Relaxed point defects in K2S (Pnma)

Each is one defect in a periodic cell, named by the atoms that it adds and removes. Nearby atoms may have rearranged, and its site needn't be the most stable one. Unless it was free, the lattice is the bulk crystal's, which may come from another functional.

One S vacancy (K32S15, charge +2), relaxed in r2SCAN+rVV10:
47
Lattice="-7.8457 0 9.4465 -7.8457 0 -9.4465 -7.8457 -9.6609 0" pbc="T T T"
K -10.657 -3.629 -8.796
K -8.299 -1.39 -7.665
K -11.887 -5.785 -6.263
S -17.357 -8.454 -5.932
S -9.787 -3.541 -5.809
K -14.174 -8.457 -5.391
K -16.779 -6.067 -4.015
K -9.153 -5.996 -4.048
K -8.935 -1.183 -4.015
S -13.685 -6.006 -3.614
S -5.842 -1.248 -3.614
K -19.329 -8.454 -3.225
K -11.562 -3.515 -3.05
K -11.598 -8.456 -2.908
K -15.381 -8.455 -1.81
K -7.654 -3.69 -1.683
K -15.502 -3.558 -1.684
S -17.703 -6.03 -1.093
S -9.858 -1.215 -1.093
S -9.791 -6.068 -1.031
S -1.945 -1.177 -1.03
K -12.931 -1.103 -0.762
K -12.957 -5.96 -0.642
K -5.111 -1.289 -0.642
K -17.568 -8.454 0.727
K -10.71 -8.453 0.673
K -10.656 -3.618 0.652
S -13.906 -8.455 1.034
S -5.889 -3.843 1.076
S -13.735 -3.406 1.075
K -15.829 -5.743 1.604
K -7.982 -1.502 1.602
K -8.298 -5.858 1.782
K -11.963 -6.124 3.115
K -4.118 -1.124 3.114
K -11.886 -1.467 3.186
S -9.784 -3.707 3.639
S -18.01 -8.456 3.716
K -14.784 -8.455 3.951
K -14.495 -3.646 4.087
K -6.647 -3.603 4.087
K -9.151 -1.253 5.4
S -13.797 -6.14 5.773
S -5.951 -1.109 5.773
K -11.563 -3.736 6.394
K -15.71 -8.453 7.413
K -12.933 -6.146 8.685

One S vacancy (K32S15, charge +1, atomic moments summing to 0.3 μB), relaxed in r2SCAN+rVV10:
47
Lattice="-7.8457 0 9.4465 -7.8457 0 -9.4465 -7.8457 -9.6609 0" pbc="T T T"
K -10.643 -3.634 -8.782
K -8.226 -1.351 -7.715
K -11.878 -5.885 -6.296
S -17.516 -8.454 -5.866
S -9.784 -3.566 -5.81
K -14.325 -8.455 -5.516
K -16.805 -6.058 -4.022
K -9.083 -5.999 -4.031
K -8.96 -1.189 -4.022
S -13.696 -6.042 -3.674
S -5.851 -1.207 -3.674
K -19.371 -8.454 -3.151
K -11.595 -8.456 -3.008
K -11.549 -3.563 -3.04
K -15.434 -8.455 -1.755
K -7.64 -3.702 -1.672
K -15.487 -3.548 -1.67
S -17.652 -6.017 -1.084
S -9.835 -6.046 -1.051
S -9.804 -1.231 -1.083
S -1.99 -1.202 -1.052
K -12.992 -5.999 -0.687
K -5.148 -1.253 -0.685
K -12.937 -1.098 -0.686
K -18.003 -8.455 0.706
K -10.678 -8.455 0.671
K -10.64 -3.615 0.665
S -13.828 -8.456 1.043
S -5.89 -3.739 1.065
S -13.734 -3.513 1.065
K -15.849 -5.89 1.638
K -8.004 -1.36 1.639
K -8.225 -5.899 1.733
K -11.97 -6.086 3.088
K -4.124 -1.159 3.088
K -11.877 -1.364 3.151
S -9.782 -3.682 3.637
S -17.781 -8.454 3.726
K -14.638 -8.454 3.99
K -14.488 -3.632 4.056
K -6.64 -3.614 4.058
K -9.081 -1.25 5.415
S -13.765 -6.081 5.8
S -5.917 -1.165 5.8
K -11.547 -3.684 6.406
K -15.645 -8.455 7.577
K -12.938 -6.15 8.76

One interstitial K atom (K33S16, charge +1), relaxed in r2SCAN+rVV10:
49
Lattice="-7.8457 0 9.4465 -7.8457 0 -9.4465 -7.8457 -9.6609 0" pbc="T T T"
K -10.246 -3.624 -8.724
K -8.106 -1.132 -7.759
K -11.914 -5.967 -6.356
S -17.635 -8.465 -5.77
S -9.738 -3.621 -5.617
K -14.461 -8.515 -5.342
K -16.832 -6.024 -4.044
K -9.092 -6.096 -3.925
K -9.093 -1.15 -3.925
S -13.702 -6.065 -3.674
S -5.874 -1.256 -3.638
K -11.565 -8.518 -3.03
K -19.41 -8.385 -3.029
K -11.55 -3.624 -3.001
K -7.502 -3.624 -2.256
K -15.563 -3.623 -1.802
K -15.497 -8.493 -1.612
S -17.665 -6.105 -1.116
S -1.973 -1.139 -1.113
S -9.775 -5.925 -0.872
S -9.776 -1.315 -0.871
K -13.039 -6.043 -0.717
K -13.038 -1.205 -0.718
K -5.09 -1.207 -0.637
K -10.654 -8.459 0.692
K -18.499 -8.444 0.694
K -8.378 -3.619 0.703
K -11.232 -3.622 0.766
S -14.148 -3.624 0.917
S -21.56 -8.517 1.108
S -13.715 -8.393 1.108
S -5.504 -3.626 1.174
K -15.951 -6.115 1.687
K -8.064 -6.478 1.873
K -8.067 -0.766 1.881
K -11.945 -6.154 3.112
K -4.069 -1.276 3.088
K -11.946 -1.086 3.114
S -9.78 -3.62 3.529
S -17.633 -8.438 3.679
K -14.47 -3.622 3.91
K -14.457 -8.39 4.106
K -6.584 -3.622 4.051
K -8.987 -1.218 5.406
S -13.718 -5.988 5.809
S -5.857 -1.181 5.772
K -11.507 -3.622 6.41
K -15.496 -8.417 7.833
K -12.935 -6.041 8.809

S in place of one K atom (K31S17, charge +1), relaxed in r2SCAN+rVV10:
48
Lattice="-7.8457 0 9.4465 -7.8457 0 -9.4465 -7.8457 -9.6609 0" pbc="T T T"
K -10.572 -3.6 -8.679
K -8.086 -0.915 -7.73
K -12.02 -6.355 -6.505
S -9.758 -3.55 -5.735
S -14.132 -8.411 -4.852
K -16.842 -6.302 -4.173
K -9.027 -0.959 -4.167
K -9.003 -6.012 -4.094
S -13.706 -6.66 -3.765
S -5.895 -0.529 -3.79
S -13.763 -1.366 -3.634
K -19.58 -8.446 -3.064
K -11.207 -8.454 -2.994
K -11.321 -3.453 -2.996
K -15.595 -8.454 -1.677
K -7.746 -3.883 -1.507
K -15.583 -3.379 -1.518
S -9.96 -6.075 -1.109
S -17.545 -5.957 -1.147
S -9.696 -1.303 -1.144
S -2.116 -1.184 -1.123
K -13.117 -6.007 -0.699
K -12.841 -1.254 -0.706
K -5.282 -1.255 -0.732
K -18.236 -8.457 0.575
K -10.879 -8.464 0.631
K -10.576 -3.65 0.774
S -21.462 -8.457 0.906
S -13.943 -8.467 0.947
S -5.888 -3.681 1.102
S -13.738 -3.564 1.107
K -8.092 -6.341 1.716
K -15.912 -5.984 1.708
K -8.066 -1.27 1.707
K -12.035 -0.863 2.944
K -12.06 -5.89 3.059
K -4.222 -1.357 3.05
S -17.52 -8.452 3.602
S -10.254 -8.455 3.562
S -9.747 -3.707 3.714
K -14.343 -8.454 3.997
K -6.632 -3.828 4.054
K -14.489 -3.411 4.058
K -8.998 -1.238 5.345
S -13.768 -5.875 5.814
K -11.306 -3.819 6.449
K -15.509 -8.458 7.769
K -12.846 -5.997 8.744

S in place of one K atom (K31S17, charge +3), relaxed in r2SCAN+rVV10:
48
Lattice="-7.8457 0 9.4465 -7.8457 0 -9.4465 -7.8457 -9.6609 0" pbc="T T T"
K -10.588 -3.593 -8.702
K -7.889 -1.163 -7.931
K -11.964 -6.232 -6.521
S -16.439 -8.45 -5.741
S -9.885 -3.628 -5.737
S -14.433 -8.46 -5.194
K -8.954 -6.028 -4.067
S -14.068 -6.795 -4.002
K -17.199 -6.063 -4.025
K -9.378 -1.18 -4.032
S -6.238 -0.476 -4.013
S -13.654 -1.351 -3.664
K -11.32 -8.462 -2.996
K -11.409 -3.569 -2.931
K -19.696 -8.454 -2.651
K -15.627 -8.46 -1.503
K -7.781 -3.841 -1.511
K -15.626 -3.411 -1.503
S -10.004 -6.093 -1.129
S -2.158 -1.161 -1.131
S -17.56 -5.988 -1.045
S -9.72 -1.268 -1.049
K -13.142 -6.073 -0.722
K -12.853 -1.325 -0.689
K -5.299 -1.183 -0.732
K -18.341 -8.459 0.687
K -10.582 -3.664 0.746
S -21.479 -8.455 0.84
K -10.526 -8.457 0.79
S -13.768 -3.642 1.087
S -5.926 -3.607 1.083
S -13.617 -8.462 1.165
K -7.89 -6.088 1.505
K -15.935 -6.046 1.753
K -8.088 -1.213 1.752
K -4.381 -1.517 2.949
K -11.962 -1.032 2.925
K -12.224 -5.73 2.957
S -17.605 -8.458 3.668
S -9.871 -3.624 3.712
K -6.747 -3.804 4.042
K -14.621 -3.454 4.038
K -14.475 -8.456 4.108
K -8.936 -1.223 5.382
S -13.666 -5.895 5.786
K -11.413 -3.672 6.502
K -15.542 -8.451 7.751
K -12.847 -5.922 8.757

S in place of one K atom (K31S17, charge -1), relaxed in r2SCAN+rVV10:
48
Lattice="-7.8457 0 9.4465 -7.8457 0 -9.4465 -7.8457 -9.6609 0" pbc="T T T"
K -10.752 -3.425 -8.742
K -8.03 -1.299 -7.69
K -11.939 -6.067 -6.637
S -9.746 -3.491 -5.798
S -17.62 -8.464 -5.691
K -14.424 -8.465 -5.387
K -9.236 -6.026 -4.116
S -13.488 -5.929 -3.903
S -5.644 -1.337 -3.905
K -16.601 -6.227 -3.787
K -8.756 -1.044 -3.792
K -11.609 -8.463 -3.131
K -11.583 -3.517 -3.097
K -19.479 -8.467 -3.046
K -7.744 -3.734 -1.715
K -15.586 -3.544 -1.715
S -9.81 -6.106 -1.111
S -17.914 -5.794 -1.067
S -10.066 -1.478 -1.073
S -1.969 -1.172 -1.117
K -5.22 -1.081 -0.853
K -13.05 -6.182 -0.849
K -13.108 -1.232 -0.708
S -14.861 -8.454 0.105
K -18.126 -8.468 0.421
K -10.168 -8.469 0.712
K -10.737 -3.844 0.707
S -21.626 -8.468 1.039
S -13.819 -3.71 0.966
S -5.985 -3.559 0.962
S -13.171 -8.469 1.395
K -16.03 -5.904 1.536
K -8.175 -1.35 1.529
K -8.035 -5.979 1.764
K -11.936 -1.209 2.81
K -11.892 -6.1 3.225
K -4.046 -1.167 3.227
S -17.751 -8.463 3.526
S -9.751 -3.784 3.66
K -14.725 -8.458 3.995
K -14.479 -3.716 3.962
K -6.643 -3.553 3.959
K -9.234 -1.243 5.327
S -13.884 -6.115 5.775
S -6.037 -1.155 5.769
K -11.583 -3.746 6.359
K -15.499 -8.466 7.672
K -13.111 -6.039 8.741

S in place of one K atom (K31S17, charge -3), relaxed in r2SCAN+rVV10:
48
Lattice="-7.8457 0 9.4465 -7.8457 0 -9.4465 -7.8457 -9.6609 0" pbc="T T T"
K -10.462 -3.681 -8.645
K -7.825 -0.771 -7.729
K -12.42 -6.463 -6.364
S -9.721 -3.562 -5.709
S -14.642 -8.452 -5.481
K -16.562 -6.408 -4.289
K -8.712 -0.842 -4.286
K -9.316 -6.083 -3.949
K -12.261 -8.457 -3.516
S -13.479 -5.592 -3.298
S -5.627 -1.663 -3.3
K -11.384 -3.353 -3.086
K -19.642 -8.456 -2.833
K -15.365 -8.449 -1.956
K -15.44 -3.635 -1.684
K -7.592 -3.611 -1.684
S -17.581 -5.996 -1.199
S -9.734 -1.248 -1.2
S -9.653 -6.019 -0.852
S -1.806 -1.222 -0.853
K -12.91 -1.425 -0.831
K -12.756 -5.975 -0.493
K -4.91 -1.272 -0.494
S -21.238 -8.452 0.403
K -18.173 -8.453 0.541
K -10.783 -8.453 0.698
S -13.989 -8.453 0.837
K -10.464 -3.56 0.801
S -5.825 -3.661 1.196
S -13.673 -3.585 1.194
K -7.821 -6.467 1.718
K -15.9 -6.023 1.712
K -8.053 -1.223 1.711
K -12.421 -0.783 3.079
K -12.031 -5.777 3.176
K -4.185 -1.474 3.179
S -17.622 -8.455 3.585
S -10.696 -8.456 3.726
S -9.716 -3.691 3.733
K -14.238 -8.456 3.902
K -6.695 -3.686 4.106
K -14.543 -3.564 4.104
K -9.32 -1.169 5.496
S -13.952 -6.051 5.755
S -6.109 -1.201 5.757
K -11.384 -3.905 6.351
K -15.532 -8.455 7.592
K -12.909 -5.817 8.615

S in place of one K atom (K31S17, charge +2, atomic moments summing to 0.6 μB), relaxed in r2SCAN+rVV10:
48
Lattice="-7.8457 0 9.4465 -7.8457 0 -9.4465 -7.8457 -9.6609 0" pbc="T T T"
K -10.58 -3.598 -8.699
K -8.07 -1.016 -7.751
K -11.994 -6.283 -6.515
S -9.767 -3.568 -5.753
S -14.339 -8.434 -4.907
K -16.927 -6.209 -4.127
K -8.977 -6.011 -4.103
K -9.094 -1.041 -4.13
S -13.801 -6.734 -3.856
S -5.97 -0.49 -3.878
S -13.717 -1.336 -3.631
K -19.539 -8.452 -3.082
K -11.225 -8.456 -3.007
K -11.309 -3.456 -2.971
K -15.583 -8.455 -1.592
K -7.734 -3.905 -1.505
K -15.576 -3.351 -1.51
S -9.991 -6.061 -1.156
S -2.145 -1.189 -1.161
S -17.518 -5.968 -1.116
S -9.67 -1.283 -1.116
K -13.139 -6.002 -0.714
K -5.299 -1.256 -0.727
K -12.824 -1.225 -0.69
K -18.241 -8.456 0.616
K -10.782 -8.457 0.592
K -10.582 -3.651 0.75
S -21.483 -8.456 1.008
S -13.834 -8.462 1.035
S -5.884 -3.693 1.097
S -13.731 -3.557 1.097
K -8.072 -6.234 1.696
K -15.903 -5.966 1.725
K -8.056 -1.287 1.725
K -11.994 -0.958 2.931
K -12.063 -5.895 3.027
K -4.22 -1.35 3.02
S -10.063 -8.452 3.529
S -17.569 -8.453 3.617
S -9.762 -3.682 3.696
K -14.445 -8.453 4.044
K -6.629 -3.795 4.054
K -14.483 -3.45 4.054
K -8.972 -1.236 5.341
S -13.721 -5.906 5.818
K -11.303 -3.798 6.474
K -15.513 -8.455 7.782
K -12.826 -6.023 8.759

S in place of one K atom (K31S17, charge -2, atomic moments summing to 0.6 μB), relaxed in r2SCAN+rVV10:
48
Lattice="-7.8457 0 9.4465 -7.8457 0 -9.4465 -7.8457 -9.6609 0" pbc="T T T"
K -10.503 -3.699 -8.669
K -7.958 -1.012 -7.718
K -12.259 -6.223 -6.337
S -14.407 -8.455 -5.966
S -9.747 -3.546 -5.716
K -16.5 -6.416 -4.31
K -8.656 -0.834 -4.307
K -9.234 -6.066 -3.956
K -12.192 -8.456 -3.651
S -13.572 -5.698 -3.371
S -5.726 -1.556 -3.374
K -11.424 -3.394 -3.052
K -19.553 -8.452 -2.917
K -15.435 -8.452 -1.739
K -15.459 -3.682 -1.678
K -7.614 -3.565 -1.678
S -17.633 -6.054 -1.182
S -9.784 -1.191 -1.182
S -9.675 -5.978 -0.901
S -1.831 -1.266 -0.903
K -12.962 -1.339 -0.757
K -12.766 -6.003 -0.545
K -4.923 -1.246 -0.546
K -18.322 -8.453 0.626
S -21.435 -8.453 0.727
K -10.698 -8.454 0.671
K -10.501 -3.546 0.778
S -13.893 -8.454 0.934
S -13.684 -3.607 1.173
S -5.839 -3.638 1.178
K -7.958 -6.233 1.731
K -15.892 -6.045 1.689
K -8.045 -1.202 1.691
K -12.258 -1.026 3.11
K -12.032 -5.861 3.154
K -4.187 -1.387 3.155
S -17.585 -8.455 3.599
S -10.501 -8.454 3.702
S -9.743 -3.704 3.73
K -14.307 -8.454 3.967
K -14.546 -3.632 4.107
K -6.697 -3.619 4.111
K -9.233 -1.183 5.49
S -13.898 -6.064 5.811
S -6.052 -1.185 5.811
K -11.422 -3.856 6.391
K -15.56 -8.454 7.665
K -12.968 -5.903 8.692

K in place of one S atom (K33S15, charge +1), relaxed in r2SCAN+rVV10:
48
Lattice="-7.8457 0 9.4465 -7.8457 0 -9.4465 -7.8457 -9.6609 0" pbc="T T T"
K -10.603 -3.656 -8.784
K -8.111 -1.733 -7.585
K -11.851 -5.958 -6.268
S -17.425 -8.454 -5.98
S -9.775 -3.601 -5.762
K -14.282 -8.453 -5.351
K -16.776 -6.096 -4.046
K -9.036 -5.927 -3.95
K -8.93 -1.15 -4.045
S -13.645 -5.981 -3.615
S -5.797 -1.263 -3.615
K -19.342 -8.452 -3.078
K -11.541 -3.466 -3.062
K -11.516 -8.455 -2.993
K -15.507 -8.455 -1.69
K -15.434 -3.693 -1.634
K -7.588 -3.557 -1.635
S -17.668 -6.03 -1.108
S -9.823 -1.219 -1.107
S -9.593 -6.139 -0.899
S -1.748 -1.111 -0.899
K -12.832 -6.038 -0.705
K -12.989 -1.212 -0.7
K -4.985 -1.214 -0.703
K -10.898 -8.456 0.696
K -7.898 -8.454 0.692
K -10.602 -3.596 0.661
K -18.32 -8.454 0.753
S -13.865 -8.457 0.937
S -13.667 -3.712 1.086
S -5.823 -3.541 1.088
K -15.872 -6.043 1.646
K -8.026 -1.208 1.643
K -8.111 -5.517 1.862
K -11.912 -6.015 3.036
K -4.066 -1.23 3.038
K -11.847 -1.288 3.177
S -9.771 -3.644 3.683
S -17.581 -8.453 3.823
K -14.449 -8.452 3.868
K -14.422 -3.667 4.076
K -6.576 -3.573 4.079
K -9.035 -1.321 5.498
S -13.682 -6.097 5.721
S -5.836 -1.146 5.721
K -11.537 -3.779 6.381
K -15.492 -8.453 6.964
K -12.987 -6.03 8.744

K in place of one S atom (K33S15, charge +3), relaxed in r2SCAN+rVV10:
48
Lattice="-7.8457 0 9.4465 -7.8457 0 -9.4465 -7.8457 -9.6609 0" pbc="T T T"
K -10.603 -3.611 -8.8
K -8.221 -1.646 -7.478
K -11.849 -5.787 -6.258
S -17.142 -8.452 -6.077
S -9.799 -3.562 -5.74
K -14.009 -8.454 -5.292
K -16.73 -6.105 -4.018
K -8.886 -1.14 -4.019
K -9.207 -5.926 -3.946
S -13.623 -5.961 -3.589
S -5.779 -1.288 -3.59
K -19.297 -8.452 -3.229
K -11.578 -3.426 -3.067
K -11.539 -8.454 -2.833
K -15.421 -8.454 -1.831
K -7.634 -3.651 -1.627
K -15.482 -3.593 -1.627
S -17.72 -6.023 -1.107
S -9.871 -1.224 -1.107
S -9.622 -6.206 -0.853
S -1.776 -1.038 -0.854
K -12.944 -1.178 -0.772
K -12.902 -5.965 -0.647
K -5.056 -1.281 -0.649
K -8.012 -8.453 0.521
K -10.603 -3.635 0.648
K -17.615 -8.454 0.743
K -11.043 -8.453 0.804
S -14.048 -8.454 0.932
S -5.821 -3.757 1.129
S -13.668 -3.489 1.128
K -15.842 -5.805 1.628
K -7.996 -1.441 1.628
K -8.219 -5.6 1.969
K -11.953 -5.973 3.101
K -4.109 -1.272 3.099
K -11.849 -1.459 3.193
S -9.795 -3.683 3.707
S -17.902 -8.452 3.81
K -14.694 -8.453 3.834
K -14.486 -3.683 4.142
K -6.637 -3.563 4.145
K -9.206 -1.318 5.5
S -13.767 -6.168 5.748
S -5.921 -1.077 5.749
K -11.578 -3.822 6.379
K -15.694 -8.453 6.82
K -12.948 -6.068 8.674

K in place of one S atom (K33S15, charge +2, atomic moments summing to 0.4 μB), relaxed in r2SCAN+rVV10:
48
Lattice="-7.8457 0 9.4465 -7.8457 0 -9.4465 -7.8457 -9.6609 0" pbc="T T T"
K -10.608 -3.619 -8.79
K -8.165 -1.671 -7.517
K -11.845 -5.89 -6.288
S -17.346 -8.452 -6.006
S -9.79 -3.585 -5.754
K -14.161 -8.453 -5.387
K -16.741 -6.086 -4.024
K -8.898 -1.159 -4.025
K -9.148 -5.929 -3.94
S -13.63 -5.983 -3.641
S -5.785 -1.263 -3.641
K -19.321 -8.452 -3.162
K -11.57 -3.452 -3.05
K -11.549 -8.453 -2.92
K -15.48 -8.454 -1.778
K -7.613 -3.67 -1.625
K -15.461 -3.577 -1.624
S -17.668 -6.003 -1.104
S -9.822 -1.243 -1.104
S -9.655 -6.18 -0.866
S -1.808 -1.064 -0.865
K -12.93 -5.991 -0.688
K -5.085 -1.257 -0.688
K -12.936 -1.135 -0.695
K -8.046 -8.452 0.611
K -17.977 -8.454 0.747
K -10.608 -3.627 0.657
K -11.042 -8.453 0.756
S -14.011 -8.455 0.933
S -5.825 -3.671 1.105
S -13.67 -3.578 1.106
K -15.864 -5.907 1.645
K -8.017 -1.34 1.644
K -8.166 -5.574 1.931
K -11.928 -5.994 3.095
K -4.083 -1.251 3.093
K -11.844 -1.355 3.159
S -9.788 -3.66 3.695
S -17.713 -8.452 3.839
K -14.575 -8.453 3.864
K -14.455 -3.685 4.108
K -6.606 -3.558 4.108
K -9.146 -1.315 5.506
S -13.739 -6.126 5.767
S -5.891 -1.118 5.767
K -11.568 -3.795 6.398
K -15.59 -8.454 6.919
K -12.937 -6.112 8.751
